Relaxed structures from a DFT study of La on Si's site in a stack of amorphous SiO2 between W(110) electrodes with 1.8 more O per nm²

They can include metastable forms and reference structures, such as a clean host or a free molecule. Learned potentials proposed many of the starting structures, and made any amorphous part.

A periodic cell (LaO88Si41W80), relaxed in r2SCAN:
210
Lattice="10.3903 0 0 -0.9665 10.9352 0 -0.2517 0.1854 28.5245" pbc="T T T"
W 4.753 1.223 0.022
W 7.156 3.418 0.025
W 4.097 9.542 0.049
W 1.378 10.186 -0.003
W 9.186 10.764 0.039
W 9.852 2.645 0.05
W 1.883 4.677 0.059
W 6.995 6.119 0.066
W 1.547 7.504 0.066
W 9.43 8.024 0.074
W 3.552 0.313 2.194
W 0.922 0.95 2.216
W 8.641 1.656 2.175
W 5.988 2.37 2.217
W 3.343 3.027 2.215
W 0.668 3.679 2.208
W 8.419 4.381 2.202
W 5.73 5.079 2.208
W 3.095 5.771 2.209
W 0.44 6.411 2.222
W 8.174 7.093 2.187
W 5.499 7.819 2.213
W 2.853 8.515 2.215
W 0.2 9.162 2.236
W 7.915 9.843 2.188
W 5.265 10.566 2.249
W 7.198 3.361 4.441
W 9.618 5.418 4.424
W 4.292 6.794 4.442
W 9.384 8.156 4.447
W 6.725 8.83 4.438
W 7.436 0.638 4.464
W 4.782 1.318 4.471
W 2.137 1.989 4.451
W 9.857 2.671 4.465
W 4.529 4.055 4.465
W 1.886 4.728 4.452
W 6.958 6.092 4.452
W 1.653 7.462 4.458
W 4.047 9.537 4.47
W 1.403 10.203 4.464
W 9.137 10.886 4.45
W 0.68 3.698 6.649
W 3.596 0.275 6.741
W 0.924 0.961 6.722
W 8.661 1.666 6.718
W 3.348 3.023 6.713
W 8.408 4.382 6.694
W 5.753 5.079 6.676
W 3.072 5.759 6.729
W 0.437 6.422 6.69
W 8.182 7.141 6.653
W 5.493 7.819 6.661
W 2.854 8.49 6.69
W 0.23 9.134 6.705
W 7.959 9.89 6.671
W 5.273 10.557 6.736
W 5.993 2.342 6.754
W 4.268 6.869 8.748
W 2.04 1.99 8.84
W 7.207 3.408 8.836
W 9.661 5.378 8.779
W 6.986 6.158 8.845
W 6.763 8.817 8.789
W 9.83 2.696 8.927
W 1.872 4.72 8.873
W 9.409 8.153 8.899
W 1.496 10.101 8.884
W 9.177 10.789 8.88
W 4.779 1.341 9.049
W 4.504 4.004 9.033
W 4.137 9.468 8.989
W 7.43 0.625 9.064
W 1.644 7.452 9.213
O 3.038 0.684 10.046
O 6.28 4.65 10.305
O 0.469 1.465 10.37
O 8.272 2.462 10.414
O 3.226 4.829 10.565
O 4.511 2.709 10.741
Si 7.648 7.814 10.944
Si 6.125 9.926 10.948
O 1.435 7.226 11.114
O 9.302 7.741 11.281
O 4.482 9.555 11.316
Si 7.028 5.566 11.522
Si 3.447 3.59 11.64
O 2.033 2.897 11.945
Si 0.795 1.881 11.96
Si 8.389 3.001 11.988
O 8.252 4.614 12.019
O 6.99 8.929 12.001
Si 0.285 7.63 12.191
O 9.855 2.603 12.505
O 5.927 5.84 12.65
O 0.617 9.104 12.705
O 7.177 2.382 12.822
O 2.665 10.779 12.807
O 1.14 0.658 12.918
Si 4.051 9.971 12.857
O 4.013 4.111 13.041
O 5.281 10.932 13.226
Si 1.195 10.434 13.382
O 0.122 6.649 13.482
Si 5.016 5.145 13.792
O 3.997 8.73 13.847
Si 6.888 1.267 13.97
O 8.327 0.891 14.561
O 4.254 6.269 14.604
O 5.941 4.361 14.813
O 2.061 7.448 15.021
Si 3.638 7.684 15.025
O 1.347 10.208 14.968
O 5.836 1.798 15.066
Si 0.554 6.925 15.058
O -0.311 8.177 15.614
O -0.961 10.755 15.694
Si 5.893 3.188 15.918
Si 7.856 11.005 15.875
O 0.459 5.64 16.026
Si 0.185 9.685 15.995
O 7.03 9.737 16.269
O 4.118 8.184 16.469
O 7.345 3.32 16.584
O -0.392 3.372 16.899
O 4.638 3.37 16.891
O 8.683 1.122 17.155
Si 0.623 4.582 17.258
Si 8.603 2.719 17.381
O 2.143 4.042 17.399
O 0.661 9.718 17.521
O 5.392 0.452 17.992
Si 3.473 3.351 18.038
O 4.486 6.221 18.132
Si 3.954 7.76 18.051
O 2.358 7.902 18.428
La 6.285 10.171 18.438
O 3.185 1.846 18.513
O 0.148 5.232 18.672
Si 1.454 9.197 18.835
O 8.323 3.014 18.92
O 4.858 8.581 19.045
Si 4.258 0.728 19.069
O 4.028 4.104 19.377
O 6.551 4.992 19.415
Si 4.979 5.414 19.448
O 2.355 10.375 19.433
Si 7.61 3.921 20.046
O 0.334 8.804 19.954
O 7.565 0.521 20.274
Si 0.001 5.056 20.278
O 4.948 1.216 20.472
O 8.871 4.692 20.718
O 1.125 3.977 20.779
O 4.71 6.282 20.791
Si 6.465 1.365 21.035
O 0.298 6.432 21.042
O 6.828 2.975 21.081
Si 0.144 7.996 21.342
O 3.962 8.64 21.941
Si 4.951 7.343 21.977
O 9.09 8.344 22.01
O 6.528 7.72 22.099
Si 1.799 3.61 22.202
O 2.728 2.279 22.26
O 1.326 8.321 22.393
O 6.499 0.856 22.602
O 2.342 10.692 22.556
O 2.736 4.814 22.725
Si 2.662 9.135 22.771
O 9.132 1.37 22.95
Si 7.76 8.373 22.928
O 0.558 3.353 23.226
Si 2.753 1.051 23.322
O 7.307 9.858 23.341
Si 7.838 0.468 23.389
O 4.556 6.601 23.363
O 1.194 0.88 23.827
Si -0.017 1.963 23.81
Si 3.721 5.339 23.873
O 8.09 7.597 24.341
O 4.813 4.253 24.391
O 2.935 8.873 24.36
O 3.68 1.258 24.654
O 7.539 0.877 24.956
O 7.311 3.525 24.961
O 2.82 5.775 25.137
O 9.71 2.328 25.267
Si 6.029 4.389 25.43
Si 8.12 2.254 25.538
O 6.504 5.938 25.611
Si 7.836 6.861 25.741
Si 2.538 8.853 25.896
Si 3.36 1.022 26.25
O 9.08 5.978 26.321
O 1.529 7.612 26.312
O 1.807 10.282 26.303
O 1.91 1.844 26.436
Si 2.117 5.991 26.568
O 3.859 8.56 26.837
O 5.551 3.842 26.89
O 7.525 7.873 27.048
O 7.952 2.329 27.19
O 7.326 10.591 27.375
W 9.413 5.534 28.201
W 1.814 2.176 28.298
W 7.104 0.818 28.516
W 4.273 4.343 28.505
W 4.094 6.984 28.516
W 6.471 9.084 28.494

A periodic cell (LaO88Si41W80), relaxed in r2SCAN:
210
Lattice="10.3903 0 0 -0.9665 10.9352 0 -0.2517 0.1854 28.5245" pbc="T T T"
W 4.731 1.227 0.041
W 9.824 2.653 0.049
W 7.133 3.418 0.023
W 4.323 6.806 -0.003
W 4.076 9.541 0.045
W 1.355 10.192 0.009
W 9.161 10.772 0.044
W 1.862 4.681 0.064
W 6.976 6.12 0.073
W 1.529 7.509 0.075
W 9.407 8.033 0.08
W 3.53 0.312 2.204
W 0.898 0.953 2.223
W 8.618 1.66 2.18
W 5.968 2.372 2.225
W 3.32 3.029 2.222
W 0.646 3.68 2.211
W 8.397 4.383 2.205
W 5.709 5.081 2.211
W 3.074 5.772 2.214
W 0.418 6.412 2.228
W 8.152 7.095 2.192
W 5.477 7.822 2.218
W 2.833 8.517 2.223
W 0.178 9.164 2.243
W 7.893 9.846 2.193
W 5.243 10.567 2.258
W 9.597 5.417 4.429
W 6.705 8.83 4.445
W 7.416 0.637 4.471
W 4.763 1.318 4.479
W 2.115 1.99 4.457
W 9.835 2.672 4.473
W 7.177 3.361 4.45
W 4.509 4.056 4.473
W 1.864 4.727 4.457
W 6.937 6.091 4.458
W 4.274 6.793 4.45
W 1.633 7.461 4.465
W 9.363 8.157 4.453
W 4.027 9.537 4.477
W 1.383 10.204 4.471
W 9.116 10.888 4.458
W 3.576 0.274 6.749
W 0.903 0.963 6.732
W 8.643 1.665 6.731
W 3.325 3.02 6.711
W 0.657 3.696 6.66
W 8.386 4.381 6.706
W 5.734 5.071 6.69
W 3.052 5.759 6.736
W 0.417 6.419 6.692
W 8.163 7.137 6.659
W 5.476 7.815 6.672
W 2.833 8.487 6.695
W 0.21 9.134 6.711
W 7.939 9.892 6.677
W 5.254 10.558 6.744
W 5.979 2.338 6.762
W 9.643 5.381 8.794
W 4.242 6.868 8.754
W 6.758 8.827 8.792
W 2.027 1.999 8.853
W 7.195 3.393 8.853
W 1.841 4.727 8.872
W 6.992 6.168 8.869
W 9.39 8.149 8.893
W 1.476 10.105 8.887
W 9.155 10.787 8.895
W 9.796 2.695 8.951
W 4.47 3.974 9.023
W 4.113 9.452 8.995
W 7.404 0.616 9.088
W 4.755 1.345 9.057
W 1.62 7.463 9.234
O 3.029 0.689 10.052
O 6.208 4.637 10.255
O 0.464 1.471 10.37
O 8.226 2.433 10.475
O 3.222 4.849 10.54
O 4.534 2.739 10.784
Si 7.636 7.796 10.935
Si 6.066 9.905 10.959
O 1.429 7.335 11.142
O 9.254 7.596 11.335
O 4.417 9.457 11.257
Si 6.929 5.532 11.493
Si 3.464 3.641 11.651
Si 0.814 1.924 11.949
O 2.099 2.866 11.93
O 6.945 8.892 11.991
Si 8.393 2.931 12.067
O 7.989 4.496 12.149
Si 0.245 7.612 12.228
O 9.95 2.793 12.436
O 5.769 5.992 12.507
O 2.499 10.591 12.718
O 0.337 9.11 12.767
Si 3.926 9.87 12.788
O 1.069 0.7 12.933
O 7.544 2.038 13.061
O 3.931 4.254 13.055
O 5.068 10.96 13.068
Si 1.044 10.404 13.387
O 0.257 6.599 13.498
Si 5.012 5.261 13.746
O 4.002 8.666 13.811
Si 6.804 1.012 14.076
O 6.098 4.379 14.501
O 4.411 6.313 14.761
O 7.809 0.146 14.945
O 5.737 1.823 14.974
O 1.231 10.206 14.972
Si 0.677 6.857 15.082
O 2.161 7.436 15.126
Si 3.736 7.738 15.132
O 9.236 10.536 15.646
Si 6.084 3.261 15.659
O -0.255 8.048 15.662
O 0.594 5.52 15.972
Si 0.1 9.606 15.995
O 7.641 3.208 16.072
Si 7.746 10.729 16.247
O 4.233 8.425 16.462
O 4.979 3.635 16.755
O -0.208 3.254 16.907
O 7.349 9.478 17.122
O 8.739 1.103 17.217
Si 8.692 2.705 17.193
O 2.343 3.915 17.233
Si 0.822 4.469 17.194
O 0.558 9.73 17.525
Si 3.777 3.413 17.846
O 3.921 10.308 18.001
O 3.738 1.839 18.166
O 4.489 6.731 18.209
Si 4.132 8.499 18.151
O 8.1 3.258 18.559
O 0.39 5.156 18.61
O 2.525 8.291 18.685
Si 4.249 0.491 18.946
Si 1.36 9.384 18.895
O 4.146 4.301 19.149
Si 4.959 5.715 19.335
O 5.316 8.733 19.289
La 7.327 9.436 19.347
O 6.564 5.277 19.418
O 1.916 10.745 19.57
Si 7.563 4.061 19.837
O 0.159 8.841 19.907
O 7.844 0.531 20.13
O 5.196 1.008 20.16
Si 0.079 5.036 20.195
O 8.925 4.657 20.512
Si 6.642 1.341 20.792
O 6.849 2.975 20.797
O 1.163 3.989 20.821
O 4.645 6.312 20.831
O 0.285 6.444 20.956
Si 0.096 7.994 21.289
O 9.002 8.311 21.925
O 3.89 8.687 21.938
Si 4.895 7.405 21.961
O 6.477 7.845 22.057
O 2.782 2.356 22.322
Si 1.832 3.673 22.253
O 1.246 8.396 22.338
O 6.619 0.887 22.385
O 2.339 10.747 22.571
O 2.731 4.909 22.76
Si 2.594 9.177 22.765
O 9.186 1.441 22.916
Si 7.726 8.404 22.936
Si 7.88 0.541 23.304
O 0.596 3.416 23.287
O 7.377 9.929 23.294
Si 2.774 1.104 23.354
O 4.577 6.69 23.386
O 1.213 0.931 23.844
Si 0.006 2.018 23.831
Si 3.745 5.42 23.89
O 8.054 7.626 24.333
O 2.831 8.875 24.349
O 4.827 4.307 24.37
O 3.7 1.276 24.69
O 7.497 0.942 24.853
O 7.315 3.577 24.965
O 2.872 5.842 25.178
O 9.69 2.337 25.275
Si 6.023 4.426 25.434
Si 8.094 2.279 25.521
O 6.487 5.976 25.625
Si 7.823 6.89 25.752
Si 2.491 8.867 25.9
Si 3.345 1.034 26.278
O 9.07 6.01 26.317
O 1.49 7.624 26.327
O 1.774 10.3 26.313
O 1.895 1.861 26.444
Si 2.117 6.014 26.588
O 3.828 8.585 26.819
O 5.532 3.867 26.882
O 7.516 7.907 27.048
O 7.913 2.32 27.172
O 7.3 10.601 27.373
W 9.39 5.542 28.204
W 1.792 2.183 28.308
W 7.081 0.826 28.518
W 4.253 4.342 28.506
W 6.448 9.093 28.499

A periodic cell (O88Si42W80), relaxed in r2SCAN:
210
Lattice="10.3903 0 0 -0.9665 10.9352 0 -0.2517 0.1854 28.5245" pbc="T T T"
W 4.746 1.213 0.034
W 9.83 2.621 0.047
W 7.145 3.388 0.004
W 9.17 10.747 0.029
W 1.878 4.657 0.067
W 6.995 6.097 0.078
W 1.546 7.487 0.059
W 9.427 8.01 0.078
W 4.081 9.526 0.064
W 3.532 0.294 2.197
W 0.902 0.931 2.209
W 8.622 1.636 2.169
W 5.973 2.352 2.212
W 3.326 3.005 2.21
W 0.652 3.656 2.206
W 8.402 4.357 2.202
W 5.714 5.058 2.197
W 3.081 5.748 2.204
W 0.426 6.391 2.221
W 8.159 7.075 2.188
W 5.486 7.801 2.213
W 2.838 8.493 2.213
W 0.185 9.144 2.231
W 7.901 9.825 2.181
W 5.25 10.546 2.244
W 2.113 1.974 4.444
W 7.177 3.344 4.438
W 1.865 4.708 4.448
W 9.597 5.399 4.421
W 6.937 6.072 4.446
W 4.272 6.774 4.436
W 9.363 8.137 4.444
W 6.704 8.811 4.431
W 9.115 10.868 4.444
W 7.414 0.621 4.458
W 4.762 1.3 4.465
W 9.836 2.653 4.463
W 4.507 4.036 4.459
W 1.632 7.443 4.452
W 4.026 9.519 4.462
W 1.38 10.185 4.458
W 8.154 7.121 6.649
W 5.467 7.798 6.649
W 3.565 0.261 6.724
W 0.893 0.945 6.713
W 8.632 1.651 6.711
W 5.965 2.326 6.75
W 3.319 3.005 6.706
W 0.651 3.685 6.651
W 8.38 4.365 6.689
W 5.726 5.056 6.67
W 3.045 5.741 6.721
W 0.414 6.403 6.686
W 2.826 8.472 6.682
W 0.201 9.116 6.697
W 7.931 9.874 6.666
W 5.249 10.539 6.725
W 4.241 6.848 8.736
W 2.008 1.979 8.822
W 7.181 3.386 8.841
W 9.633 5.367 8.782
W 6.947 6.123 8.831
W 6.717 8.787 8.791
W 9.787 2.685 8.919
W 1.851 4.713 8.879
W 9.366 8.13 8.879
W 4.101 9.469 8.946
W 1.461 10.095 8.866
W 9.137 10.768 8.87
W 4.75 1.308 9.031
W 4.465 4 9.03
W 7.399 0.603 9.051
W 1.621 7.456 9.197
O 3 0.672 10.039
O 0.424 1.466 10.34
O 6.21 4.612 10.306
O 8.226 2.47 10.467
O 3.168 4.74 10.618
O 4.531 2.646 10.719
Si 7.578 7.777 10.93
Si 6.065 9.881 10.926
O 1.423 7.361 11.133
O 9.22 7.527 11.274
O 4.419 9.651 11.384
Si 6.915 5.554 11.513
Si 3.452 3.477 11.63
Si 0.747 1.873 11.915
O 2.102 2.706 12
Si 8.393 3.019 12.021
O 6.931 8.892 12.005
O 8.095 4.605 12.11
Si 0.199 7.546 12.171
O 9.919 2.772 12.454
O 5.786 5.859 12.623
O 0.867 0.591 12.845
O 0.153 8.993 12.849
Si 3.862 10.047 12.869
O 2.311 10.437 12.876
O 7.394 2.278 13.022
O 4.044 3.957 13.047
O 5.63 0.43 13.293
O 0.274 6.501 13.442
Si 0.803 10.329 13.418
Si 4.857 5.166 13.736
O 4.196 8.857 13.898
Si 6.778 1.218 14.062
O 3.894 6.271 14.37
O 7.916 0.193 14.59
O 5.743 4.586 14.923
Si 3.607 7.756 14.905
O 2.006 7.864 14.911
Si 0.674 6.944 14.968
O 0.71 10.344 15.029
O 6.107 1.989 15.315
O -0.43 7.943 15.583
Si 6.082 3.456 15.995
O 0.916 5.759 16.024
Si -0.136 9.454 16.092
Si 7.527 11.007 16.097
O 8.797 10.074 16.241
O 7.592 3.832 16.445
O 4.195 8.043 16.376
O 8.903 1.534 16.577
O -0.136 3.618 16.903
O 6.398 10.393 17.049
Si 8.793 3.01 17.146
O 4.988 3.444 17.184
Si 0.927 4.758 17.288
O 2.442 4.214 17.433
O 0.663 9.45 17.487
O 5.105 0.323 18.023
Si 4.17 7.855 17.98
Si 3.693 3.509 18.167
O 4.837 6.416 18.275
Si 5.508 10.454 18.362
O 2.643 8.025 18.528
O 3.225 2.031 18.619
O 8.384 2.957 18.693
O 0.428 5.369 18.716
O 5.107 8.936 18.74
Si 1.46 9.11 18.84
Si 4.043 0.762 19.175
O 4.165 4.288 19.515
O 6.728 4.954 19.54
O 2.08 10.47 19.462
O 7.204 0.261 19.612
Si 5.21 5.527 19.578
Si 7.789 3.787 19.934
O 0.419 8.55 19.936
Si 0.193 4.989 20.284
O 4.919 1.138 20.493
O 9.085 4.462 20.613
O 1.328 3.907 20.727
Si 6.511 1.154 20.795
O 7.049 2.683 20.851
O 4.966 6.449 20.868
O 0.364 6.281 21.21
Si 0.263 7.869 21.395
O 4.095 8.735 21.978
Si 5.089 7.45 22.124
O 9.236 8.277 22.056
O 6.847 0.487 22.224
Si 1.952 3.617 22.196
O 2.871 2.285 22.291
O 6.643 7.841 22.295
O 1.489 8.264 22.356
O 2.382 10.692 22.558
O 2.865 4.858 22.66
O 9.26 1.449 22.818
Si 2.752 9.149 22.806
Si 7.966 8.389 23.045
O 0.686 3.401 23.199
Si 8.056 0.456 23.288
Si 2.826 1.054 23.355
O 4.578 6.68 23.437
O 7.689 9.916 23.452
O 1.255 0.914 23.802
Si 0.069 2.021 23.769
Si 3.768 5.371 23.887
O 4.882 4.286 24.339
O 8.281 7.59 24.42
O 2.991 8.892 24.382
O 7.534 0.971 24.745
O 3.747 1.238 24.678
O 7.358 3.581 24.916
O 2.813 5.717 25.124
O 9.727 2.342 25.189
Si 6.075 4.429 25.412
Si 8.134 2.285 25.475
O 6.546 5.979 25.547
Si 7.906 6.836 25.786
Si 2.569 8.852 25.922
Si 3.379 1.015 26.282
O 1.578 7.592 26.298
O 1.817 10.276 26.288
O 1.928 1.837 26.418
O 9.108 5.913 26.351
Si 2.21 5.982 26.607
O 5.574 3.873 26.848
O 3.907 8.568 26.831
O 7.945 2.299 27.116
O 7.554 7.856 27.061
O 7.301 10.571 27.351
W 9.409 5.5 28.245
W 1.798 2.159 28.293
W 7.099 0.81 28.501
W 4.271 4.326 28.48
W 4.091 6.975 28.506
W 6.465 9.067 28.492
W 1.118 10.356 28.521

A periodic cell (LaO88Si41W80), relaxed in HSE06:
210
Lattice="10.3903 0 0 -0.9665 10.9352 0 -0.2517 0.1854 28.5245" pbc="T T T"
W 7.355 0.622 0.002
W 7.166 3.414 0.041
W 4.542 4.147 0.004
W 4.352 6.795 0.018
W 1.381 10.172 0.016
W 4.75 1.208 0.056
W 9.849 2.635 0.064
W 1.894 4.671 0.079
W 7.011 6.112 0.082
W 1.548 7.49 0.08
W 9.434 8.008 0.097
W 4.092 9.527 0.065
W 9.185 10.758 0.057
W 3.549 0.303 2.204
W 0.92 0.937 2.225
W 8.647 1.647 2.179
W 5.989 2.358 2.227
W 3.347 3.018 2.229
W 0.67 3.67 2.208
W 8.421 4.366 2.213
W 5.736 5.07 2.219
W 3.1 5.764 2.218
W 0.447 6.401 2.238
W 8.179 7.077 2.193
W 5.502 7.809 2.221
W 2.855 8.508 2.224
W 0.202 9.149 2.246
W 7.915 9.83 2.194
W 5.266 10.557 2.255
W 2.141 1.981 4.449
W 7.203 3.351 4.441
W 9.623 5.409 4.424
W 4.294 6.786 4.44
W 6.729 8.819 4.438
W 9.141 10.877 4.45
W 7.437 0.627 4.464
W 4.786 1.307 4.47
W 9.86 2.661 4.47
W 4.53 4.048 4.467
W 1.889 4.716 4.455
W 6.96 6.082 4.457
W 1.659 7.45 4.461
W 9.386 8.149 4.453
W 4.048 9.527 4.471
W 1.406 10.194 4.465
W 0.685 3.689 6.643
W 8.18 7.132 6.648
W 3.602 0.264 6.733
W 0.929 0.951 6.717
W 8.667 1.656 6.708
W 5.999 2.335 6.747
W 3.349 3.011 6.702
W 8.408 4.373 6.691
W 5.753 5.071 6.668
W 3.071 5.753 6.728
W 0.434 6.411 6.682
W 5.493 7.807 6.659
W 2.855 8.479 6.68
W 0.235 9.122 6.7
W 7.963 9.885 6.668
W 5.277 10.548 6.728
W 4.262 6.867 8.734
W 2.044 1.977 8.823
W 7.212 3.397 8.815
W 9.664 5.37 8.767
W 6.994 6.157 8.838
W 6.758 8.816 8.773
W 9.833 2.686 8.908
W 1.878 4.72 8.851
W 9.405 8.145 8.879
W 1.496 10.1 8.859
W 9.177 10.781 8.87
W 4.769 1.339 9.03
W 4.503 3.989 9.013
W 4.141 9.459 8.977
W 7.438 0.623 9.058
W 1.639 7.45 9.234
O 3.044 0.679 10.02
O 0.482 1.47 10.34
O 6.268 4.631 10.259
O 8.273 2.435 10.381
O 3.237 4.826 10.535
O 4.508 2.703 10.707
Si 7.638 7.824 10.915
Si 6.117 9.927 10.93
O 1.415 7.255 11.114
O 9.282 7.733 11.274
O 4.473 9.562 11.293
Si 7.028 5.54 11.471
Si 3.45 3.588 11.607
Si 0.805 1.885 11.932
O 2.041 2.9 11.929
Si 8.394 2.979 11.955
O 8.243 4.588 11.973
O 6.973 8.918 11.978
Si 0.254 7.641 12.191
O 9.862 2.602 12.47
O 5.948 5.828 12.613
O 0.571 9.112 12.712
O 7.201 2.358 12.805
Si 4.041 9.967 12.835
O 2.646 10.753 12.788
O 1.143 0.667 12.893
O 4.031 4.107 13
O 5.259 10.938 13.205
Si 1.179 10.435 13.374
O 0.1 6.657 13.48
Si 5.025 5.146 13.751
O 3.999 8.731 13.828
Si 6.892 1.254 13.956
O 8.318 0.843 14.546
O 4.253 6.271 14.544
O 5.936 4.371 14.786
O 2.062 7.438 14.98
Si 3.637 7.676 14.992
O 1.337 10.219 14.959
O 5.857 1.81 15.052
Si 0.553 6.93 15.051
O -0.296 8.184 15.621
O -0.958 10.764 15.707
Si 5.901 3.205 15.894
Si 7.859 11.003 15.881
O 0.466 5.653 16.028
Si 0.188 9.694 15.999
O 7.058 9.736 16.312
O 4.111 8.162 16.439
O 7.353 3.355 16.555
O -0.388 3.391 16.896
O 4.649 3.38 16.871
O 8.672 1.15 17.131
Si 0.637 4.589 17.253
Si 8.6 2.746 17.36
O 2.156 4.047 17.375
O 0.665 9.728 17.523
O 5.398 0.469 18.003
Si 3.49 3.37 18.02
Si 3.965 7.779 18.031
O 4.495 6.244 18.135
O 2.377 7.937 18.424
La 6.289 10.208 18.449
O 3.204 1.872 18.511
O 0.185 5.224 18.678
Si 1.462 9.219 18.839
O 8.302 3.032 18.897
O 4.879 8.606 19.004
Si 4.265 0.75 19.073
O 4.039 4.129 19.355
O 6.556 5.016 19.426
Si 4.986 5.439 19.449
O 2.35 10.406 19.431
Si 7.613 3.935 20.037
O 0.349 8.82 19.964
O 7.575 0.533 20.29
Si 0.014 5.06 20.282
O 4.961 1.229 20.476
O 8.883 4.691 20.701
O 1.127 3.989 20.815
O 4.717 6.304 20.794
Si 6.475 1.381 21.041
O 0.29 6.446 21.031
O 6.838 2.989 21.074
Si 0.138 8.006 21.345
Si 4.945 7.34 22.001
O 9.08 8.342 22.011
O 3.945 8.627 21.976
O 6.517 7.727 22.136
Si 1.793 3.603 22.234
O 2.712 2.268 22.29
O 1.308 8.322 22.41
O 6.509 0.877 22.608
O 2.331 10.681 22.595
O 2.734 4.795 22.769
Si 2.645 9.123 22.805
Si 7.76 8.382 22.943
O 9.135 1.376 22.969
O 0.552 3.35 23.255
O 7.311 9.87 23.342
Si 7.84 0.477 23.397
Si 2.743 1.043 23.352
O 4.551 6.584 23.374
Si -0.021 1.961 23.836
O 1.187 0.878 23.857
Si 3.724 5.329 23.904
O 4.824 4.255 24.42
O 8.1 7.626 24.365
O 2.911 8.856 24.392
O 3.673 1.251 24.68
O 7.537 0.877 24.965
O 7.316 3.523 24.99
O 2.831 5.771 25.17
O 9.705 2.321 25.291
Si 6.042 4.398 25.454
Si 8.116 2.248 25.558
O 6.525 5.944 25.606
Si 7.844 6.872 25.755
Si 2.531 8.837 25.932
Si 3.377 1.008 26.277
O 9.095 5.987 26.324
O 1.524 7.597 26.342
O 1.815 10.273 26.335
O 1.918 1.83 26.462
Si 2.097 5.971 26.583
O 5.565 3.873 26.915
O 3.856 8.537 26.863
O 7.529 7.862 27.079
O 7.951 2.315 27.215
O 7.326 10.582 27.403
W 9.419 5.535 28.175
W 1.825 2.164 28.295
W 6.48 9.08 28.51
